Relaxed structures: V3Mo4

In V3Mo4, every V atom was replaced by Ti or Hf. Each began in the structure of V3Mo4, and the atoms and the lattice relaxed within its symmetry.

Ti3Mo4 (I4/mmm), relaxed in r2SCAN (VASP):
{"group": "I4/mmm", "cell": {"a": 3.154, "c": 22.182}, "sites": [["Mo", "4e", 0, 0, 0.2827], ["Mo", "4e", 0, 0, 0.429], ["Ti", "2a", 0, 0, 0], ["Ti", "4e", 0, 0, 0.1419]]}

Ti3Mo4 (I4/mmm), relaxed in PBEsol (VASP):
{"group": "I4/mmm", "cell": {"a": 3.125, "c": 21.956}, "sites": [["Mo", "4e", 0, 0, 0.2832], ["Mo", "4e", 0, 0, 0.4288], ["Ti", "2a", 0, 0, 0], ["Ti", "4e", 0, 0, 0.142]]}

Hf3Mo4 (I4/mmm), relaxed in PBEsol (VASP):
{"group": "I4/mmm", "cell": {"a": 3.236, "c": 23.117}, "sites": [["Hf", "2a", 0, 0, 0], ["Hf", "4e", 0, 0, 0.1432], ["Mo", "4e", 0, 0, 0.2804], ["Mo", "4e", 0, 0, 0.4283]]}

Ti3Mo4 (I4/mmm), held on the lattice of V3Mo4, relaxed in r2SCAN (VASP):
{"group": "I4/mmm", "cell": {"a": 3.077, "c": 21.511}, "sites": [["Mo", "4e", 0, 0, 0.2838], ["Mo", "4e", 0, 0, 0.4289], ["Ti", "2a", 0, 0, 0], ["Ti", "4e", 0, 0, 0.1419]]}

Ti3Mo4 (I4/mmm), held on the lattice of V3Mo4, relaxed in PBEsol (VASP):
{"group": "I4/mmm", "cell": {"a": 3.054, "c": 21.354}, "sites": [["Mo", "4e", 0, 0, 0.2842], ["Mo", "4e", 0, 0, 0.4289], ["Ti", "2a", 0, 0, 0], ["Ti", "4e", 0, 0, 0.142]]}
